Relaxed structures: Pm-3m VTc(111) on Fm-3m CdF2(111)

3 cells of VTc(111) on 4 of CdF2(111), with [11-2] along [10-1]; the film is strained by +3.4% and +3.4% in the plane and −2.5% along its normal. The learned potential PET-MAD placed the film on the substrate, for up to three pairs of terminations. DFT then relaxed up to 6 Å on each side of the interface, with the rest of the substrate held and the rest of the film rigid, and the same atoms of each slab alone.

The interface (24 Cd, 48 F, 21 Tc and 21 V atoms), relaxed in r2SCAN+rVV10:
114
Lattice="7.6063 0 0 -3.8031 6.5872 0 0 0 43.2" pbc="T T F"
F 0.002 0.004 6.79
F 3.805 0.004 6.79
F -1.9 3.297 6.79
F 1.903 3.297 6.79
Cd 1.905 1.1 7.569
Cd 5.708 1.1 7.569
Cd 0.004 4.394 7.569
Cd 3.807 4.394 7.569
F 0.002 2.197 8.364
F 3.805 2.197 8.364
F -1.899 5.491 8.364
F 1.904 5.491 8.364
F 1.903 1.099 9.908
F 5.706 1.099 9.908
F 0.001 4.393 9.908
F 3.804 4.393 9.908
Cd 0.001 2.196 10.67
Cd 3.804 2.196 10.67
Cd -1.901 5.489 10.67
Cd 1.902 5.489 10.67
F 0 0 11.453
F 3.803 0 11.453
F -1.902 3.293 11.453
F 1.901 3.293 11.453
F 0 2.196 12.992
F 3.803 2.196 12.992
F -1.902 5.489 12.992
F 1.902 5.489 12.992
Cd 0 0 13.768
Cd 3.803 0 13.768
Cd -1.902 3.294 13.768
Cd 1.902 3.294 13.768
F 1.902 1.098 14.545
F 5.705 1.098 14.545
F 0 4.391 14.545
F 3.803 4.391 14.545
F 0 0 16.097
F 3.803 0 16.097
F -1.902 3.294 16.097
F 1.902 3.294 16.097
Cd 1.902 1.098 16.873
Cd 5.705 1.098 16.873
Cd 0 4.391 16.873
Cd 3.803 4.391 16.873
F 0 2.196 17.65
F 3.803 2.196 17.65
F -1.902 5.489 17.65
F 1.902 5.489 17.65
F 5.727 1.109 19.143
F 3.709 4.349 19.231
F 1.892 1.216 19.304
F 0.145 4.305 19.335
Cd 3.864 2.207 19.933
Cd 1.935 5.535 19.912
Cd -1.855 5.46 19.953
Cd -0.083 2.177 20.093
F 7.587 0.002 20.648
F 5.667 3.294 20.669
F 4.001 0.068 20.761
F 2.745 2.244 21.895
F 2.103 5.005 22.128
F -1.823 5.729 22.111
F -0.222 1.995 22.513
Cd 3.676 0.393 22.916
Cd 3.779 6.333 22.882
Cd 2.255 3.407 23.745
F 1.633 0.711 24.121
F 4.41 2.183 24.05
F 4.432 4.613 24.238
F -0.237 5.241 24.255
F 1.915 6.526 24.369
Cd -0.557 2.907 24.556
V 4.488 3.316 25.731
V 0.958 5.469 25.827
V 1.114 0.989 25.909
Tc 5.975 1.004 26.557
Tc 2.127 3.259 26.579
Tc -1.658 5.418 26.666
V 3.449 1.045 27.412
V -0.412 3.191 27.36
V 3.422 5.437 27.417
Tc 4.655 3.202 28.184
Tc 0.893 5.416 28.214
Tc 0.898 1.044 28.263
V 5.956 1.026 29.049
V 2.149 3.232 29.127
V -1.647 5.409 29.056
Tc 3.426 1.018 29.899
Tc -0.399 3.222 29.89
Tc 3.422 5.412 29.895
V 0.88 1.015 30.74
V 4.701 3.224 30.729
V 0.872 5.43 30.741
Tc 5.954 1.022 31.591
Tc 2.151 3.218 31.591
Tc -1.652 5.413 31.591
V 3.418 1.022 32.456
V -0.385 3.218 32.456
V 3.418 5.413 32.456
Tc 0.883 1.021 33.277
Tc 4.686 3.217 33.277
Tc 0.883 5.412 33.277
V 5.955 1.023 34.165
V 2.151 3.219 34.165
V -1.652 5.415 34.165
Tc 3.42 1.019 34.99
Tc -0.383 3.215 34.99
Tc 3.42 5.411 34.99
V 0.885 1.019 35.71
V 4.688 3.215 35.71
V 0.885 5.41 35.71
Tc 5.957 1.006 36.414
Tc 2.154 3.201 36.414
Tc -1.649 5.397 36.414

The strained slab of Pm-3m VTc(111) alone (21 Tc and 21 V atoms), relaxed in r2SCAN+rVV10:
42
Lattice="7.6063 0 0 -3.8031 6.5872 0 0 0 24" pbc="T T F"
V 0.896 1.034 6.746
V 4.699 3.23 6.746
V 0.896 5.426 6.746
Tc 5.964 1.029 7.45
Tc 2.16 3.225 7.45
Tc -1.643 5.42 7.45
V 3.429 1.03 8.134
V -0.374 3.226 8.134
V 3.429 5.422 8.134
Tc 0.892 1.029 9.039
Tc 4.696 3.225 9.039
Tc 0.892 5.42 9.039
V 5.964 1.031 9.876
V 2.161 3.227 9.876
V -1.642 5.423 9.876
Tc 3.427 1.028 10.712
Tc -0.376 3.224 10.712
Tc 3.427 5.419 10.712
V 0.892 1.03 11.571
V 4.696 3.225 11.571
V 0.892 5.421 11.571
Tc 5.963 1.028 12.409
Tc 2.16 3.224 12.409
Tc -1.643 5.42 12.409
V 3.427 1.028 13.274
V -0.376 3.224 13.274
V 3.427 5.42 13.274
Tc 0.893 1.027 14.095
Tc 4.696 3.223 14.095
Tc 0.892 5.419 14.095
V 5.964 1.03 14.983
V 2.161 3.225 14.983
V -1.643 5.421 14.983
Tc 3.429 1.025 15.809
Tc -0.374 3.221 15.809
Tc 3.429 5.417 15.809
V 0.894 1.025 16.528
V 4.698 3.221 16.528
V 0.895 5.416 16.528
Tc 5.966 1.012 17.232
Tc 2.163 3.208 17.232
Tc -1.64 5.403 17.232

The interface (24 Cd, 48 F, 21 Tc and 21 V atoms), relaxed in r2SCAN+rVV10:
114
Lattice="7.6063 0 0 -3.8031 6.5872 0 0 0 43.2" pbc="T T F"
F 0.002 0.004 6.918
F 3.805 0.004 6.918
F -1.9 3.297 6.918
F 1.903 3.297 6.918
Cd 1.905 1.1 7.697
Cd 5.708 1.1 7.697
Cd 0.004 4.394 7.697
Cd 3.807 4.394 7.697
F 0.002 2.197 8.492
F 3.805 2.197 8.492
F -1.899 5.491 8.492
F 1.904 5.491 8.492
F 1.903 1.099 10.036
F 5.706 1.099 10.036
F 0.001 4.393 10.036
F 3.804 4.393 10.036
Cd 0.001 2.196 10.799
Cd 3.804 2.196 10.799
Cd -1.901 5.489 10.799
Cd 1.902 5.489 10.799
F 0 0 11.581
F 3.803 0 11.581
F -1.902 3.293 11.581
F 1.901 3.293 11.581
F 0 2.196 13.12
F 3.803 2.196 13.12
F -1.902 5.489 13.12
F 1.902 5.489 13.12
Cd 0 0 13.896
Cd 3.803 0 13.896
Cd -1.902 3.294 13.896
Cd 1.902 3.294 13.896
F 1.902 1.098 14.673
F 5.705 1.098 14.673
F 0 4.391 14.673
F 3.803 4.391 14.673
F 0 0 16.225
F 3.803 0 16.225
F -1.902 3.294 16.225
F 1.902 3.294 16.225
Cd 1.902 1.098 17.002
Cd 5.705 1.098 17.002
Cd 0 4.391 17.002
Cd 3.803 4.391 17.002
F 0 2.196 17.778
F 3.803 2.196 17.778
F -1.902 5.489 17.778
F 1.902 5.489 17.778
F 1.931 1.117 19.337
F 5.685 1.191 19.332
F 3.867 4.349 19.329
F -0.085 4.35 19.299
Cd -0.041 2.201 20.143
Cd 3.815 2.204 20.06
Cd -1.915 5.508 20.132
Cd 1.963 5.531 20.055
F 1.83 3.381 20.739
F -0.001 0.023 20.754
F 0.064 6.468 20.805
F -1.846 3.408 21.205
F 3.583 2.034 22.225
F 2.044 5.557 22.446
F 0.159 2.062 22.579
F -1.933 5.835 22.566
Cd 1.915 3.263 22.942
Cd 0.113 6.576 23.065
Cd -1.707 3.698 23.531
Cd -0.025 0.057 23.765
F 5.421 1.277 23.99
F 3.626 4.055 24.044
F 0.764 4.627 24.519
F 2.858 1.598 24.696
Tc 6.214 2.049 25.831
Tc 2.476 4.498 25.85
Tc -1.632 6.493 25.851
V -0.249 4.272 26.4
V 3.633 2.126 26.509
V 3.63 6.424 26.633
Tc 1.055 2.183 27.377
Tc 4.909 4.247 27.366
Tc 1.046 6.497 27.388
V -1.424 6.512 28.131
V 6.15 2.109 28.166
V 2.31 4.292 28.163
Tc 3.609 2.116 29.021
Tc -0.2 4.313 29.025
Tc 3.618 6.494 29.075
V 1.076 2.111 29.841
V 4.885 4.304 29.837
V 1.069 6.496 29.841
Tc 6.141 2.113 30.708
Tc 2.344 4.303 30.712
Tc -1.458 6.503 30.709
V 3.609 2.112 31.545
V -0.194 4.308 31.545
V 3.609 6.503 31.545
Tc 1.074 2.111 32.406
Tc 4.877 4.306 32.406
Tc 1.074 6.502 32.406
V 6.144 2.111 33.22
V 2.341 4.307 33.22
V -1.462 6.503 33.22
Tc 3.61 2.11 34.083
Tc -0.194 4.306 34.083
Tc 3.61 6.502 34.083
V 1.075 2.113 34.986
V 4.879 4.309 34.986
V 1.075 6.504 34.986
Tc 6.147 2.109 35.652
Tc 2.344 4.305 35.652
Tc -1.459 6.5 35.652
V 3.615 2.113 36.37
V -0.188 4.309 36.37
V 3.615 6.505 36.37

The strained slab of Pm-3m VTc(111) alone (21 Tc and 21 V atoms), relaxed in r2SCAN+rVV10:
42
Lattice="7.6063 0 0 -3.8031 6.5872 0 0 0 24" pbc="T T F"
Tc 6.165 2.145 6.759
Tc 2.334 4.358 6.758
Tc -1.433 6.581 6.758
V 3.626 2.173 7.464
V -0.188 4.361 7.464
V 3.627 6.549 7.464
Tc 1.088 2.165 8.194
Tc 4.892 4.363 8.194
Tc 1.088 6.558 8.194
V 6.155 2.164 9.016
V 2.355 4.357 9.017
V -1.451 6.552 9.016
Tc 3.621 2.163 9.884
Tc -0.179 4.36 9.882
Tc 3.621 6.557 9.883
V 1.084 2.161 10.732
V 4.888 4.356 10.733
V 1.085 6.552 10.732
Tc 6.157 2.161 11.583
Tc 2.352 4.358 11.583
Tc -1.448 6.556 11.583
V 3.621 2.162 12.426
V -0.182 4.358 12.426
V 3.621 6.554 12.426
Tc 1.086 2.161 13.287
Tc 4.889 4.357 13.287
Tc 1.086 6.553 13.287
V 6.156 2.162 14.101
V 2.352 4.357 14.101
V -1.451 6.553 14.101
Tc 3.621 2.161 14.964
Tc -0.182 4.357 14.964
Tc 3.621 6.552 14.964
V 1.087 2.163 15.867
V 4.89 4.359 15.867
V 1.087 6.555 15.867
Tc 6.159 2.16 16.533
Tc 2.356 4.356 16.533
Tc -1.447 6.551 16.533
V 3.627 2.164 17.25
V -0.176 4.36 17.25
V 3.627 6.556 17.25
